Relaxed structures from a DFT study of C2H2 adsorbed on Mo(110)

They can include metastable forms and reference structures, such as a clean host or a free molecule. Learned potentials proposed many of the starting structures, and made any amorphous part.

A slab (C2H2Mo64), relaxed in rev-vdW-DF2 with the first 32 atoms held:
68
Lattice="10.9074 0 0 -3.6358 10.2836 0 0 0 22.5" pbc="T T F"
Mo 0 0 6
Mo 2.727 0 6
Mo 5.454 0 6
Mo 8.181 0 6
Mo -0.909 2.571 6
Mo 1.818 2.571 6
Mo 4.545 2.571 6
Mo 7.272 2.571 6
Mo -1.818 5.142 6
Mo 0.909 5.142 6
Mo 3.636 5.142 6
Mo 6.363 5.142 6
Mo -2.727 7.713 6
Mo 0 7.713 6
Mo 2.727 7.713 6
Mo 5.454 7.713 6
Mo 0.909 1.285 8.226
Mo 3.636 1.285 8.226
Mo 6.363 1.285 8.226
Mo 9.089 1.285 8.226
Mo 0 3.856 8.226
Mo 2.727 3.856 8.226
Mo 5.454 3.856 8.226
Mo 8.181 3.856 8.226
Mo -0.909 6.427 8.226
Mo 1.818 6.427 8.226
Mo 4.545 6.427 8.226
Mo 7.272 6.427 8.226
Mo -1.818 8.998 8.226
Mo 0.909 8.998 8.226
Mo 3.636 8.998 8.226
Mo 6.363 8.998 8.226
Mo 0.924 5.163 10.441
Mo 4.53 10.263 10.441
Mo 5.452 0 10.463
Mo 10.898 0.001 10.476
Mo -0.909 2.571 10.478
Mo 1.814 2.579 10.476
Mo 4.545 2.571 10.454
Mo 7.276 2.563 10.476
Mo -1.809 5.141 10.476
Mo 3.637 5.142 10.463
Mo 6.361 5.143 10.453
Mo -2.727 7.713 10.454
Mo -0.001 7.714 10.463
Mo 2.727 7.713 10.464
Mo 5.454 7.712 10.463
Mo -0.907 10.283 10.453
Mo 0.942 1.262 12.648
Mo 3.632 1.288 12.6
Mo 6.343 1.295 12.6
Mo 2.747 3.847 12.6
Mo 5.457 3.854 12.6
Mo 8.148 3.88 12.648
Mo -0.925 6.443 12.6
Mo 1.802 6.405 12.594
Mo 4.535 6.434 12.596
Mo 7.275 6.425 12.6
Mo -1.822 9.001 12.6
Mo 0.918 8.992 12.596
Mo 3.652 9.021 12.594
Mo 6.378 8.982 12.6
Mo 9.078 1.27 12.664
Mo 0.011 3.873 12.664
C -0.326 2.159 14.152
C 9.416 2.984 14.153
H 0.1 1.858 15.125
H 8.99 3.285 15.126

A slab (C2H2Mo64), relaxed in rev-vdW-DF2 with the first 32 atoms held:
68
Lattice="10.9074 0 0 -3.6358 10.2836 0 0 0 22.5" pbc="T T F"
Mo 0 0 6
Mo 2.727 0 6
Mo 5.454 0 6
Mo 8.181 0 6
Mo -0.909 2.571 6
Mo 1.818 2.571 6
Mo 4.545 2.571 6
Mo 7.272 2.571 6
Mo -1.818 5.142 6
Mo 0.909 5.142 6
Mo 3.636 5.142 6
Mo 6.363 5.142 6
Mo -2.727 7.713 6
Mo 0 7.713 6
Mo 2.727 7.713 6
Mo 5.454 7.713 6
Mo 0.909 1.285 8.226
Mo 3.636 1.285 8.226
Mo 6.363 1.285 8.226
Mo 9.089 1.285 8.226
Mo 0 3.856 8.226
Mo 2.727 3.856 8.226
Mo 5.454 3.856 8.226
Mo 8.181 3.856 8.226
Mo -0.909 6.427 8.226
Mo 1.818 6.427 8.226
Mo 4.545 6.427 8.226
Mo 7.272 6.427 8.226
Mo -1.818 8.998 8.226
Mo 0.909 8.998 8.226
Mo 3.636 8.998 8.226
Mo 6.363 8.998 8.226
Mo 7.289 2.559 10.448
Mo 9.998 2.568 10.45
Mo -1.817 5.145 10.45
Mo 0.892 5.153 10.448
Mo 5.452 -0.001 10.476
Mo 1.811 2.562 10.452
Mo 4.538 2.567 10.49
Mo 3.642 5.145 10.49
Mo 6.37 5.151 10.451
Mo -2.725 7.717 10.468
Mo -0.001 7.721 10.454
Mo 2.728 7.713 10.476
Mo 5.45 7.717 10.46
Mo -0.905 10.279 10.459
Mo 4.546 10.275 10.454
Mo 7.27 10.28 10.468
Mo 6.458 1.226 12.606
Mo 0.902 1.293 12.581
Mo 9.091 1.276 12.609
Mo 5.605 3.778 12.647
Mo 8.185 3.849 12.608
Mo -0.004 3.863 12.607
Mo 2.576 3.935 12.647
Mo -0.909 6.437 12.609
Mo 7.28 6.42 12.581
Mo 1.724 6.487 12.606
Mo 3.642 8.947 12.617
Mo -1.789 9.03 12.593
Mo 0.903 9.05 12.616
Mo 6.334 8.967 12.593
Mo 3.688 1.388 12.677
Mo 4.494 6.325 12.676
C 4.034 3.133 14.089
C 4.147 4.58 14.088
H 4.01 2.608 15.057
H 4.17 5.105 15.057
